Relaxed structures: amorphous SiO2/HfO2 with an oxide layer of 50% Al and 50% Tb

Each slab has the added oxide between SiO2 below and HfO2 above. Learned potentials melted, quenched and relaxed it. DFT then relaxed only its middle, for up to 12 steps.

A slab (Al4Hf24O108Si24Tb4), relaxed in r2SCAN:
164
Lattice="10.5 0 0 0 10.5 0 0 0 29" pbc="T T F"
O 5.676 0.878 5.181
O 5.989 3.707 5.313
O 4.788 8.552 5.397
O 7.83 5.786 5.589
O 5.156 6.067 5.944
O -0.001 6.681 6.036
Si 5.198 10.013 6
Si 5.959 2.256 6.063
Si 6.423 5.077 6.089
O 2.629 6.923 6.076
Si 4.192 7.309 6.303
Si 8.938 6.659 6.444
O 8.448 8.192 6.437
O 2.158 2.069 6.458
O 1.403 4.589 6.453
O 8.978 0.225 6.671
O 7.445 2.252 6.687
O 3.774 10.405 6.669
Si 1.363 6.176 6.776
O 10.113 2.678 6.979
O 6.44 9.789 7.021
Si 1.163 3.161 7.139
O 4.737 2.256 7.163
Si 8.029 9.513 7.229
Si 3.377 1.341 7.253
Si 8.837 1.728 7.284
O 6.666 4.734 7.683
O 4.245 7.67 7.901
O 8.926 6.031 7.954
O 1.363 6.406 8.404
O 6.693 7.176 8.524
Si 7.486 5.762 8.637
O 1.645 3.34 8.695
O 2.813 1.052 8.751
O 8.263 9.516 8.84
O 8.643 1.626 8.891
Si 5.213 7.354 9.141
Si 2.148 2.191 9.689
Si 8.309 0.316 9.813
O 7.794 4.929 10.007
O 4.806 6.052 9.996
Si 0.985 6.383 9.995
O 5.241 8.644 10.122
O 10.369 5.29 10.447
O 0.97 1.494 10.471
O 0.409 7.789 10.607
O 6.984 0.523 10.687
O 3.072 2.979 10.713
O 2.353 6.088 10.826
O 9.444 0.008 10.893
Si 8.911 5.188 11.182
O 5.498 2.451 11.33
Si 3.872 6.158 11.324
Si 0.25 0.615 11.576
O 8.33 6.593 11.713
Si 5.264 8.772 11.745
Si 4.17 3.177 11.832
Si 6.117 1.052 11.947
Si 0.429 8.365 12.135
O 1.097 9.839 12.084
O 4.953 10.342 12.137
O 4.221 4.802 12.187
O 4.271 7.507 12.162
O 6.734 8.512 12.371
O 9.091 4.238 12.5
O 10.438 1.549 12.823
Si 7.991 7.636 12.873
O 9.442 8.481 12.921
O 1.317 7.491 13.117
O 3.821 2.593 13.297
O 6.75 1.43 13.356
O 1.644 4.418 13.615
Al 10.366 4.261 13.784
Al 1.487 6.117 14.121
Si 0.122 1.453 14.443
O 7.761 7.073 14.359
Tb 7.506 3.117 14.625
Hf 3.745 4.24 14.567
O 5.666 4.648 14.597
O 10.329 5.836 14.651
O 3.607 9.325 14.747
Tb 3.652 0.873 14.82
O 9.868 2.897 14.784
O 1.637 1.413 14.887
O 3.061 6.212 14.875
O 9.822 0.169 15.028
Tb 9.717 7.932 15.333
Al 3.131 7.915 15.571
O 3.974 2.927 15.997
Tb 6.358 6.139 16.086
O 1.398 8.062 16.114
O 7.914 9.161 16.204
Al 8.625 0.277 16.288
O 7.761 1.76 16.285
O 7.809 4.488 16.418
O 4.478 7.513 16.654
O 9.601 7.67 17.597
O 5.489 4.772 17.734
O 9.517 10.342 17.833
O 2.525 4.48 17.949
O 2.471 1.838 17.975
Hf 7.712 3.21 17.99
O 2.811 9.527 18.035
O 5.959 2.163 18.057
O 9.659 2.625 18.145
Hf 4.187 3.126 18.11
Hf 0.876 8.595 18.077
O 6.105 9.819 18.142
Hf 7.957 8.702 18.191
O 6.674 7.162 18.335
Hf 4.573 8.49 18.39
Hf 1.004 3.141 18.539
O 1.533 7.113 19.006
Hf 5.966 5.601 19.515
Hf 2.607 0.477 19.555
Hf 6.009 0.742 19.595
Hf 9.576 0.786 19.648
Hf 2.617 5.652 19.61
O 4.301 6.928 19.588
O 4.229 1.729 19.738
O 7.807 1.695 19.682
O 7.559 4.412 19.68
O 0.895 1.71 19.935
O 0.785 9.7 19.859
O 4.337 4.344 19.985
O 1.02 4.402 20.047
O 8.048 9.606 19.993
O 4.365 9.732 20.076
O 2.603 0.32 21.677
O 6.102 0.324 21.678
O 9.595 0.325 21.678
O 2.604 5.57 21.676
O 6.101 5.573 21.676
O 9.595 5.574 21.677
O 2.607 3.044 21.868
O 6.107 3.047 21.874
O 9.607 3.049 21.874
O 2.608 8.295 21.869
O 6.108 8.297 21.874
O 9.606 8.299 21.874
Hf 0.857 4.161 22.16
Hf 4.357 4.162 22.161
Hf 7.856 4.164 22.163
Hf 0.858 9.411 22.161
Hf 4.358 9.411 22.162
Hf 7.856 9.414 22.165
Hf 2.607 1.575 23.261
Hf 6.107 1.576 23.264
Hf 9.606 1.578 23.263
Hf 2.608 6.824 23.259
Hf 6.107 6.824 23.262
Hf 9.606 6.827 23.262
O 0.854 0.282 23.631
O 4.358 0.282 23.633
O 7.852 0.285 23.638
O 0.854 5.532 23.629
O 4.357 5.531 23.632
O 7.852 5.534 23.635
O 0.86 2.723 23.687
O 4.355 2.723 23.688
O 7.858 2.726 23.689
O 0.859 7.972 23.686
O 4.356 7.973 23.688
O 7.858 7.976 23.69

A slab (Al4Hf24O108Si24Tb4), relaxed in r2SCAN:
164
Lattice="10.5 0 0 0 10.5 0 0 0 29" pbc="T T F"
O 1.223 1.496 5.438
O 0.797 4.043 5.431
O 8.543 4.627 5.407
O 10.306 6.548 5.429
O 3.434 2.932 5.722
O 5.775 4.204 5.668
O 0.224 9.252 5.767
Si 10.056 5 5.911
Si 1.808 2.898 6.047
Si 1.114 0.074 6.219
Si 7.151 4.893 6.231
O 6.842 6.506 6.263
O 2.092 7.518 6.259
Si 0.482 7.724 6.311
O 2.669 10.062 6.273
Si 4.738 3.371 6.625
O 4.549 8.046 6.569
Si 3.081 8.616 6.907
Si 5.918 7.465 7.2
O 5.706 2.26 7.395
O 10.038 4.964 7.542
O 0.391 0.531 7.587
O 1.788 3.089 7.684
O 7.397 4.171 7.678
O 6.677 8.809 7.682
O 8.363 1.619 7.772
O 4.088 4.281 7.821
O 0.072 7.45 7.886
Si 7.131 2.637 8.162
Si 9.507 0.617 8.395
O 1.87 5.605 8.546
O 5.611 6.534 8.492
O 2.691 8.867 8.472
O 8.942 9.605 8.5
Si 2.647 4.184 8.557
Si 0.286 5.98 8.567
Si 7.537 9.067 9.027
O 7.037 2.615 9.767
O 7.578 7.629 9.794
Si 6.46 6.451 9.873
O 9.805 0.954 9.974
O 2.935 3.492 9.96
Si 2.485 9.529 9.973
O 6.744 10.096 10.033
O 2.69 0.691 10.089
O 10.301 5.896 10.084
O 7.329 5.162 10.308
O 1.016 9.223 10.556
Si 2.661 2.152 10.82
Si 7.507 3.673 10.878
O 5.257 6.605 10.942
O 3.654 8.83 10.895
Al 10.06 10.036 11.022
O 8.999 3.407 11.486
O 1.312 2.564 11.597
Si 7.005 9.816 11.636
Si 4.668 7.897 11.727
O 8.554 9.399 11.675
O 3.991 2.201 11.793
Al 10.216 2.249 12.148
O 6.454 3.515 12.098
Tb 10.483 5.249 12.117
O 5.997 8.679 12.188
O 10.286 0.534 12.524
O 6.543 0.546 12.627
Si 4.993 3.126 12.605
O 1.974 5.538 12.757
O 3.977 7.249 13.03
O 4.34 4.493 13.23
Si 3.348 5.839 13.44
O 10.173 2.926 13.824
O 0.378 8.897 13.867
Si 5.655 0.633 14.029
O 5.311 2.3 14.001
O 9.963 6.162 13.985
Si 10.467 10.416 14.04
O 4.275 10.438 14.317
O 1.134 0.791 14.77
O 9.105 0.176 14.88
O 3.364 5.8 15.084
O 6.741 0.56 15.228
Al 0.769 2.494 15.198
Hf 0.259 7.393 15.169
Tb 8.059 2.378 15.281
Tb 4.343 3.818 15.506
O 2.303 8.221 15.678
Al 7.912 9.629 15.742
O 2.319 3.054 15.799
O 6.554 8.533 15.891
Tb 2.86 10.3 15.97
O 6.452 3.734 16.086
O 9.254 8.27 16.092
O 9.955 2.664 16.408
Hf 2.895 6.793 16.843
O 0.937 6.348 16.999
O 1.788 1.171 17.49
O 7.693 1.809 17.471
O 3.766 4.783 17.518
O 4.548 2.293 17.623
O 8.002 9.844 17.615
O 4.496 9.992 17.588
Hf 6.07 8.622 17.735
O 0.809 9.298 17.845
O 4.777 7.097 17.857
Hf 2.621 2.957 18.032
Si 9.786 3.123 17.989
Hf 6.387 3.167 18.005
O 8.457 4.166 17.953
O 0.758 3.888 18.105
Hf 9.549 8.491 18.124
O 7.563 7.333 18.471
O 9.785 1.823 18.997
O 2.577 6.844 18.996
Hf 1.161 0.265 19.197
Hf 7.949 0.657 19.209
Hf 0.952 5.631 19.217
Hf 4.464 0.616 19.282
Hf 4.261 5.745 19.294
Hf 8.18 5.682 19.339
O 9.905 6.908 19.305
O 6.212 4.758 19.484
O 2.797 1.781 19.638
O 6.256 1.814 19.578
O 6.246 9.736 19.652
O 9.619 9.816 19.737
O 2.741 4.423 19.77
O 2.817 9.766 19.797
O 9.785 4.5 19.909
O 0.99 0.417 21.405
O 4.497 0.414 21.4
O 8.002 0.414 21.4
O 1 5.669 21.414
O 4.506 5.668 21.406
O 8.001 5.667 21.409
O 0.997 3.143 21.603
O 4.501 3.14 21.591
O 8 3.139 21.6
O 0.995 8.389 21.606
O 4.496 8.388 21.599
O 8 8.386 21.602
Hf 2.751 4.259 21.89
Hf 6.25 4.258 21.888
Hf 9.748 4.259 21.896
Hf 2.746 9.506 21.889
Hf 6.249 9.502 21.883
Hf 9.746 9.506 21.89
Hf 0.996 1.671 22.99
Hf 4.498 1.671 22.982
Hf 7.997 1.666 22.986
Hf 0.998 6.922 23
Hf 4.499 6.92 22.993
Hf 7.998 6.919 22.996
O 2.746 0.379 23.357
O 6.249 0.375 23.352
O 9.744 0.376 23.363
O 2.751 2.819 23.412
O 6.245 2.817 23.413
O 9.746 2.818 23.42
O 2.756 5.627 23.364
O 6.249 5.624 23.366
O 9.747 5.626 23.371
O 2.748 8.07 23.42
O 6.248 8.068 23.416
O 9.746 8.07 23.424

A slab (Al4Hf24O108Si24Tb4), relaxed in r2SCAN:
164
Lattice="10.5 0 0 0 10.5 0 0 0 29" pbc="T T F"
O 4.267 8.167 5.309
O 4.216 2.88 5.437
O 5.078 5.465 5.362
O 3.462 0.288 5.552
O 9.48 2.924 5.749
O 1.594 2.156 5.831
O 6.843 3.628 5.801
O 1.657 8.867 5.948
Si 5.203 6.975 5.988
Si 3.172 1.799 6.108
Si 5.261 3.991 6.062
O 6.788 7.422 6.09
Si 3.259 9.254 6.059
O 10.28 0.239 6.184
O 8.656 5.58 6.271
O 9.494 8.159 6.32
Si 0.085 1.847 6.38
Si 8.335 3.964 6.376
Si 0.212 9.227 6.671
Si 8.275 7.118 6.752
O 4.516 6.729 7.428
O 3.715 9.208 7.629
O 3.427 1.845 7.719
O 4.916 3.97 7.674
O 0.013 2.103 7.982
O 8.313 3.641 7.956
O 0.502 9.185 8.29
O 8.092 7.309 8.372
Si 3.869 7.798 8.427
Si 4.4 2.756 8.648
Si 9.313 2.744 8.85
O 2.362 7.375 8.855
O 5.733 1.923 9.043
Si 1.128 8.22 9.427
O 8.294 1.615 9.576
O 10.414 7.224 9.806
Si 8.786 7.278 9.81
O 4.617 7.663 9.89
O 3.704 3.207 9.995
O 8.21 5.8 10.104
Si 6.85 2.135 10.18
O 9.821 3.596 10.156
O 6.878 3.671 10.601
O 1.787 9.094 10.601
O 8.277 8.411 10.778
Si 7.208 5.14 11.14
O 2.747 1.027 11.179
O 0.094 0.405 11.338
Si 4.52 6.864 11.323
Si 3.329 2.506 11.423
O 5.828 5.872 11.421
O 3.127 5.995 11.545
Si 1.591 10.421 11.527
O 6.708 1.321 11.607
Si 9.793 4.194 11.686
Tb 8.598 10.336 11.662
O 0.436 5.358 11.785
O 2.177 3.478 11.943
Si 1.997 5.043 12.266
O 8.38 5.036 12.326
O 4.623 2.59 12.396
O 4.711 7.885 12.556
O 9.843 3.06 12.802
O 1.91 9.937 13.039
Si 5.944 1.92 13.078
O 8.618 8.911 13.507
O 8.541 0.886 13.688
O 6.957 3.02 13.782
O 1.897 5.115 13.854
Tb 9.078 6.766 13.882
O 5.625 0.681 13.987
Al 8.726 2.591 14.083
Si 4.553 7.556 14.17
O 0.573 7.899 14.216
O 2.889 7.688 14.339
Si 1.806 8.979 14.305
O 5 6.074 14.516
Si 8.681 10.079 14.643
Al 1.53 6.499 14.887
O 5.114 8.693 15.096
O 10.404 5.739 15.392
O 7.899 6.121 15.511
O 10.027 10.208 15.496
Al 5.711 10.26 15.463
O 2.093 9.789 15.637
O 1.742 2.142 15.691
O 9.416 2.945 15.653
Tb 6.086 4.661 15.708
O 7.458 9.916 15.681
O 4.655 3.011 15.767
Hf 0.915 3.926 15.938
Al 1.016 0.597 16.217
O 2.308 5.748 16.241
O 4.793 0.323 16.895
Hf 3.691 2.271 17.203
Hf 9.092 6.138 17.233
O 10.194 7.78 17.314
O 10.353 1.062 17.545
O 7.608 4.231 17.607
O 10.265 4.271 17.562
O 2.325 0.657 17.733
O 7.598 1.035 17.73
O 2.293 3.831 17.694
Tb 8.835 9.572 17.654
O 5.022 4.958 17.799
O 7.679 7.61 17.803
O 2.252 7.859 17.821
Hf 8.908 2.576 17.891
Hf 3.325 6.053 17.882
O 4.695 7.58 18.1
Hf 3.544 9.429 18.051
O 5.034 2.432 18.775
Hf 6.259 0.834 19.216
Hf 6.295 4.207 19.184
O 10.232 6.047 19.241
Hf 0.755 7.812 19.17
Hf 6.349 7.893 19.226
Hf 0.973 0.841 19.316
Hf 0.951 4.191 19.306
O 10.308 9.575 19.331
O 5.039 9.725 19.337
O 10.146 2.58 19.498
O 2.359 5.873 19.643
O 7.507 2.592 19.703
O 2.329 9.583 19.733
O 7.518 9.582 19.653
O 2.184 2.491 19.811
O 7.029 6.008 19.76
O 1.058 0.786 21.376
O 6.308 0.783 21.377
O 1.058 4.284 21.378
O 6.305 4.285 21.378
O 1.058 7.785 21.375
O 6.308 7.781 21.375
O 3.585 0.785 21.577
O 8.838 0.782 21.576
O 3.586 4.288 21.576
O 8.835 4.279 21.577
O 3.587 7.786 21.574
O 8.836 7.783 21.574
Hf 2.475 2.536 21.861
Hf 7.725 2.531 21.862
Hf 2.474 6.037 21.861
Hf 7.725 6.032 21.86
Hf 2.475 9.534 21.861
Hf 7.726 9.533 21.861
Hf 5.061 0.783 22.963
Hf 10.314 0.781 22.964
Hf 5.06 4.285 22.964
Hf 10.311 4.28 22.963
Hf 5.063 7.783 22.962
Hf 10.31 7.781 22.962
O 1.109 2.532 23.334
O 6.356 2.533 23.333
O 1.109 6.035 23.334
O 6.359 6.036 23.335
O 1.109 9.533 23.334
O 6.358 9.536 23.332
O 3.915 2.537 23.389
O 9.168 2.53 23.388
O 3.918 6.037 23.388
O 9.168 6.031 23.386
O 3.917 9.534 23.388
O 9.168 9.531 23.387

A slab (Al4Hf24O108Si24Tb4), relaxed in r2SCAN:
164
Lattice="10.5 0 0 0 10.5 0 0 0 29" pbc="T T F"
O 6.141 0.869 5.264
O 5.346 5.989 5.442
O 4.824 8.987 5.385
O 6.362 3.542 5.491
O 8.602 1.873 5.551
O 3.577 0.885 5.884
Si 7.016 2.098 5.891
Si 4.957 0.007 5.992
O 0.947 1.643 6.025
O 10.083 3.88 6.014
O 1.465 5.712 6.118
O 9.335 6.486 6.075
Si 5.143 7.518 6.052
Si 9.977 2.309 6.36
Si 5.979 4.816 6.42
O 6.708 7.78 6.532
Si 10.425 5.354 6.57
Si 2.174 0.802 6.705
O 1.809 9.721 6.677
O 3.753 7.246 6.915
Si 7.979 6.825 6.95
O 7.331 5.355 7.139
Si 2.366 6.455 7.269
O 6.782 2.084 7.503
O 5.356 10.391 7.59
O 5.014 4.557 7.701
O 1.222 7.476 7.814
O 9.706 1.882 7.906
Si 1.21 9.049 8.024
O 10.347 5.186 8.185
O 2.41 1.189 8.301
O 8.545 7.534 8.27
O 10.334 9.829 8.299
Si 6.513 0.741 8.361
O 2.702 5.34 8.396
O 7.905 10.429 8.379
Si 9.359 0.531 8.74
Si 4.13 4.897 9.017
O 2.071 9.398 9.352
Si 2.792 0.31 9.63
O 3.973 3.49 9.85
Si 10.213 5.13 9.839
O 6.294 1.194 9.861
Si 8.727 7.477 9.852
O 4.246 10.288 10.141
O 9.548 0.981 10.246
O 8.82 5.9 10.216
O 4.379 6.061 10.159
O 10.169 8.128 10.324
O 0.902 5.945 10.626
O 7.435 8.138 10.556
O 2.411 1.406 10.743
O 10.175 3.805 10.777
Si 5.393 0.538 11.021
Si 3.466 2.596 11.138
Si 0.853 7.436 11.266
O 2.457 7.78 11.344
Si 3.834 6.819 11.542
Si 9.246 1.002 11.813
O 4.791 1.83 11.786
Si 6.587 8.409 11.914
O 5.221 7.57 12.014
O 6.117 9.952 11.959
O 7.746 1.486 12.118
O 2.745 3.397 12.241
O 9.476 9.982 12.254
Si 10.069 3.628 12.424
O 10.251 2.006 12.602
O 3.368 5.931 12.78
O 0.102 7.678 12.763
Al 7.266 2.844 12.995
O 8.564 4 12.963
O 7.747 8.15 13.1
Si 9.338 8.699 13.171
Al 2.409 4.609 13.34
O 0.61 4.371 13.44
O 6.326 2.975 14.36
O 9.5 9.112 14.708
O 2.799 4.339 15.013
O 2.027 1.595 15.635
O 5.499 8.339 15.577
Tb 0.862 3.286 15.798
Tb 0.709 8.199 15.812
Tb 7.441 3.813 15.911
Al 3.879 5.327 15.927
Tb 7.562 8.489 15.857
O 2.509 9.404 16.044
O 5.641 5.47 16.143
O 2.811 6.813 16.071
O 9.27 2.46 16.151
O 9.278 6.823 16.161
Al 3.966 8.444 16.347
Hf 2.389 0.607 17.218
O 0.274 10.128 17.364
O 4.375 10.009 17.55
O 7.553 10.286 17.498
O 0.628 4.954 17.64
O 7.175 2.443 17.702
O 3.746 4.854 17.684
Hf 9.362 1.143 17.769
O 7.667 5.063 17.819
O 4.019 2.013 17.863
O 0.748 2.155 17.877
O 0.66 7.543 17.936
O 7.446 7.574 17.886
O 4.133 7.491 17.963
Hf 5.855 6.183 18.102
Hf 9.375 6.257 18.099
Hf 5.767 0.973 18.17
Hf 2.292 6.24 18.256
O 2.301 10.025 19.19
Hf 3.924 3.468 19.326
Hf 0.529 9.058 19.328
Hf 0.617 3.567 19.361
Hf 7.562 3.652 19.369
O 5.728 4.723 19.438
Hf 4.082 8.937 19.408
Hf 7.594 8.973 19.375
O 9.297 10.117 19.459
O 9.208 2.24 19.574
O 9.375 4.747 19.567
O 5.861 10.086 19.636
O 2.256 4.817 19.667
O 9.293 7.562 19.746
O 5.781 2.234 19.825
O 5.816 7.525 19.833
O 2.365 7.553 19.842
O 2.305 2.335 19.91
O 0.552 3.432 21.476
O 4.046 3.435 21.474
O 7.554 3.432 21.473
O 0.551 8.681 21.471
O 4.046 8.684 21.471
O 7.554 8.682 21.468
O 0.555 0.905 21.665
O 4.054 0.909 21.665
O 7.555 0.907 21.666
O 0.557 6.154 21.667
O 4.054 6.158 21.666
O 7.556 6.156 21.66
Hf 2.304 2.026 21.958
Hf 5.805 2.024 21.957
Hf 9.306 2.023 21.958
Hf 2.304 7.275 21.957
Hf 5.806 7.274 21.952
Hf 9.307 7.273 21.953
Hf 0.555 4.688 23.06
Hf 4.054 4.691 23.057
Hf 7.556 4.69 23.053
Hf 0.554 9.937 23.055
Hf 4.053 9.94 23.055
Hf 7.555 9.936 23.054
O 2.303 3.399 23.43
O 5.804 3.399 23.425
O 9.305 3.396 23.428
O 2.302 8.648 23.426
O 5.804 8.648 23.42
O 9.304 8.645 23.423
O 2.305 0.59 23.485
O 5.804 0.588 23.483
O 9.305 0.586 23.485
O 2.307 5.841 23.487
O 5.808 5.839 23.48
O 9.304 5.839 23.483

A slab (Al4Hf24O108Si24Tb4), relaxed in r2SCAN:
164
Lattice="10.5 0 0 0 10.5 0 0 0 29" pbc="T T F"
O 1.266 4.502 5.365
O 9.204 5.132 5.542
O 0.423 7.21 5.474
O 2.024 1.841 5.691
O 6.231 4.824 5.73
O 7.524 7.031 5.799
O 1.295 9.807 5.758
Si 0.225 5.643 5.93
O 9.134 9.117 5.913
O 6.347 9.361 5.88
O 3.734 3.728 6.074
Si 7.704 5.474 6.137
Si 2.143 3.384 6.194
Si 0.193 8.676 6.199
O 3.873 10.435 6.282
Si 2.305 0.413 6.424
Si 7.675 8.526 6.36
Si 4.957 4.532 6.759
Si 5.14 9.681 6.955
O 4.251 5.845 7.397
O 0.579 5.734 7.524
O 1.551 3.405 7.736
O 7.866 5.01 7.685
O 4.654 8.32 7.695
O 0.396 8.59 7.79
O 2.048 0.667 8.008
O 5.615 3.677 7.975
O 7.579 8.41 7.986
O 5.914 10.472 8.157
O 7.849 2.363 8.425
Si 7.139 3.821 8.505
Si 4.088 7.032 8.485
Si 1.022 4.642 8.648
O 2.556 7.418 8.835
Si 7.001 9.549 8.98
Si 1.189 8.236 9.138
O 8.239 10.485 9.404
Si 2.331 0.439 9.582
O 10.216 4.641 9.619
O 2.196 4.894 9.747
Si 7.828 1.487 9.85
O 4.953 6.729 9.778
O 3.893 0.232 9.976
O 6.99 4.407 10.017
O 0.209 7.322 10.002
O 1.535 9.567 10.02
O 6.289 1.418 10.343
O 6.376 8.842 10.314
O 1.759 1.62 10.533
Si 10.13 5.955 10.605
Si 4.901 1.037 11.011
O 8.642 6.206 11.001
Si 5.569 7.609 10.979
O 8.704 1.945 11.1
O 4.137 2.42 11.35
Si 7.377 5.251 11.342
Si 2.095 5.036 11.367
Si 2.598 2.216 11.847
O 3.271 5.996 11.787
O 6.421 6.532 11.844
O 0.635 5.645 11.865
O 4.48 8.145 12.054
O 2.112 3.689 12.195
O 5.071 0.199 12.357
Si 9.074 1.434 12.638
O 7.592 4.295 12.554
O 9.613 10.419 12.599
Si 3.381 7.234 12.841
O 1.911 7.911 12.942
Tb 1.176 10.026 12.92
O 2.477 1.221 13.06
O 10.29 2.427 13.071
O 7.915 1.554 13.785
O 9.262 7.19 13.939
Si 5.082 10.217 13.901
O 6.485 9.319 13.992
O 3.634 6.494 14.244
Tb 0.733 6.585 14.331
Hf 7.425 7.537 14.305
Tb 6.956 3.583 14.441
O 3.851 9.329 14.437
Al 10.477 3.191 14.571
O 6.441 5.941 14.806
O 5.368 0.979 14.893
O 1.142 4.479 14.984
O 1.411 10.01 15.049
O 9.03 3.822 15.36
O 4.97 3.81 15.569
Tb 7.449 0.179 15.675
O 0.491 2.113 15.92
Hf 4.646 5.812 15.855
Al 2.852 8.849 15.875
Al 1.779 0.858 16.07
O 1.49 7.598 16.141
O 7.685 8.3 16.127
O 7.128 2.374 16.366
O 2.935 2.172 16.588
O 4.139 7.692 16.649
Hf 5.052 2.136 16.775
Hf 1.796 3.825 16.771
Hf 8.953 2.781 17.108
O 2.992 5.284 17.111
O 2.641 10.195 17.169
O 9.15 0.79 17.346
O 5.958 0.352 17.371
O 6.023 5.968 17.533
O 9.523 6.602 17.791
O 0.146 3.882 17.953
Hf 7.562 7.432 17.952
Hf 1.037 7.339 18.107
O 5.175 3.161 18.45
Al 4.365 7.317 18.416
O 8.062 3.817 18.584
O 5.778 8.31 18.745
O 0.444 9.056 18.706
O 2.822 8.093 18.902
O 8.116 9.053 18.901
Hf 6.038 4.729 19.21
Hf 9.549 5.117 19.23
Hf 2.446 10.079 19.216
Hf 6.186 10.206 19.221
Hf 9.521 10.471 19.172
O 4.264 0.417 19.622
O 4.536 6.03 19.646
O 0.873 0.856 19.654
O 0.777 6.091 19.668
O 7.744 6.117 19.669
O 7.781 0.926 19.761
O 2.568 4.837 21.348
O 9.568 4.832 21.348
O 2.563 10.083 21.347
O 6.071 4.828 21.351
O 6.069 10.079 21.353
O 9.559 10.082 21.351
O 2.568 2.107 21.549
O 2.566 7.359 21.533
O 6.065 7.353 21.541
O 9.563 7.357 21.538
O 6.069 2.104 21.556
O 9.566 2.107 21.552
Hf 0.815 0.993 21.837
Hf 4.316 0.993 21.843
Hf 7.817 0.99 21.844
Hf 0.815 6.242 21.826
Hf 4.314 6.24 21.831
Hf 7.815 6.238 21.831
Hf 2.568 3.579 22.933
Hf 6.07 3.575 22.938
Hf 9.57 3.578 22.936
Hf 2.564 8.823 22.927
Hf 6.066 8.82 22.931
Hf 9.564 8.821 22.93
O 0.817 4.867 23.299
O 4.315 4.866 23.303
O 7.82 4.865 23.306
O 0.811 10.112 23.302
O 4.311 10.111 23.305
O 7.814 10.109 23.311
O 0.819 2.427 23.364
O 4.317 2.427 23.37
O 7.819 2.425 23.372
O 0.816 7.671 23.353
O 4.313 7.671 23.357
O 7.815 7.669 23.358

A slab (Al4Hf24O108Si24Tb4), relaxed in r2SCAN:
164
Lattice="10.5 0 0 0 10.5 0 0 0 29" pbc="T T F"
O 4.432 2.27 5.26
O 1.666 3.479 5.377
O 6.175 0.134 5.546
O 9.395 3.806 5.604
O 7.003 2.709 5.678
O 8.606 9.774 5.929
Si 5.783 1.675 5.987
Si 3.135 2.977 5.993
O 7.207 5.324 6.22
O 6.801 7.912 6.202
Si 0.353 3.848 6.329
Si 7.929 3.869 6.331
O 0.163 8.031 6.252
Si 7.053 9.508 6.372
O 0.58 0.2 6.486
O 3.737 4.37 6.558
O 2.503 6.864 6.705
Si 10.016 9.482 6.669
O 0.433 5.36 6.945
O 2.725 1.775 6.999
Si 6.63 6.561 7.107
Si 0.928 6.899 7.158
Si 3.577 5.791 7.304
O 5.041 6.431 7.396
Si 1.262 1.297 7.489
O 0.365 2.667 7.475
O 5.627 1.62 7.622
O 8.175 3.65 7.918
O 6.676 9.743 7.945
O 9.646 9.429 8.237
O 7.392 6.573 8.552
Si 6.426 0.661 8.68
O 2.892 5.455 8.736
O 0.65 7.372 8.713
O 1.536 0.612 8.917
O 7.923 1.244 8.942
Si 7.867 2.847 9.264
Si 10.215 8.524 9.412
O 6.459 3.536 9.697
O 9.594 5.408 9.878
Si 8.297 6.366 9.877
O 5.659 0.451 10.086
Si 3.346 5.363 10.271
O 4.93 5.642 10.285
O 8.985 7.834 10.281
Si 1.734 10.486 10.412
O 8.852 3.056 10.492
O 0.325 9.575 10.52
O 3.211 3.824 10.8
Si 6.11 4.688 10.768
O 0.763 3.586 10.896
O 2.795 9.32 10.915
Si 9.81 4.237 11.024
O 7.322 5.754 11.005
O 2.6 6.541 11.074
O 2.062 1.305 11.314
Si 2.064 2.945 11.546
Si 2.524 7.935 11.921
O 5.699 3.895 12.073
Tb 5.534 0.002 12.198
O 7.7 10.385 12.402
O 9.605 4.804 12.502
O 1.136 8.052 12.643
Tb 9.585 8.655 12.603
O 3.804 7.932 12.925
O 9.033 2.228 13.036
O 2.246 3.156 13.127
Si 8.533 0.788 13.486
Si 5.679 3.332 13.547
O 5.369 1.754 13.573
O 8.438 7.472 13.834
O 9.8 10.37 13.976
O 7.028 3.819 14.245
Hf 8.985 3.893 14.17
O 4.449 4.204 14.297
O 5.007 9.522 14.383
Si 2.752 3.894 14.481
Si 4.312 8.044 14.502
O 2.002 5.306 14.698
O 7.722 0.926 14.889
O 5.343 6.84 14.856
O 3.115 7.902 15.641
O 9.814 2.787 15.723
O 2.775 2.866 15.693
Al 5.037 5.346 15.693
O 9.354 5.381 15.667
Hf 8.516 7.363 15.75
Tb 5.845 0.426 15.843
Al 2.31 6.306 16.137
Tb 9.457 0.446 16.228
O 10.028 8.456 16.294
O 7.244 9.044 16.322
O 6.195 4.529 16.614
O 3.626 5.253 16.733
Al 9.973 4.137 16.865
O 7.753 1.457 17.485
O 1.082 4.54 17.515
O 4.885 2.154 17.642
O 1.593 7.101 17.592
O 4.835 9.864 17.587
O 1.458 1.824 17.684
Hf 2.83 3.258 17.665
O 8.035 6.956 17.757
O 4.907 7.33 17.922
Hf 6.755 3.274 17.96
O 8.607 4.112 18.004
Al 10.418 8.467 18.057
Hf 3.156 8.593 18.128
O 1.296 9.584 18.145
Hf 6.581 8.472 18.159
O 9.177 9.779 18.357
O 3.137 4.733 19.244
Hf 8.289 0.744 19.347
Hf 1.476 0.774 19.308
Hf 4.865 0.778 19.256
Hf 1.28 5.811 19.288
O 6.449 4.74 19.359
Hf 8.373 5.739 19.351
Hf 4.785 5.927 19.372
O 10.224 7.41 19.512
O 3.264 10.034 19.547
O 6.589 10.024 19.454
O 3.127 2.064 19.682
O 10.109 1.612 19.762
O 6.602 2.077 19.776
O 10.147 4.906 19.797
O 3.092 7.319 19.761
O 6.635 7.247 19.854
O 1.367 0.899 21.427
O 4.868 0.903 21.427
O 8.374 0.898 21.428
O 1.365 6.148 21.428
O 4.864 6.151 21.426
O 8.374 6.15 21.428
O 1.366 3.427 21.623
O 4.863 3.43 21.62
O 8.364 3.427 21.625
O 1.363 8.677 21.627
O 4.862 8.678 21.623
O 8.36 8.676 21.626
Hf 3.114 2.315 21.91
Hf 6.612 2.317 21.912
Hf 10.115 2.314 21.911
Hf 3.112 7.566 21.912
Hf 6.611 7.565 21.913
Hf 10.112 7.564 21.913
Hf 1.366 4.9 23.012
Hf 4.863 4.901 23.011
Hf 8.367 4.901 23.012
Hf 1.363 10.151 23.013
Hf 4.863 10.152 23.012
Hf 8.364 10.15 23.012
O 3.113 0.946 23.383
O 6.615 0.946 23.382
O 10.115 0.944 23.385
O 3.115 3.755 23.437
O 6.612 3.756 23.436
O 10.115 3.754 23.434
O 3.113 6.197 23.385
O 6.614 6.195 23.382
O 10.116 6.195 23.387
O 3.114 9.006 23.438
O 6.609 9.004 23.44
O 10.111 9.004 23.437
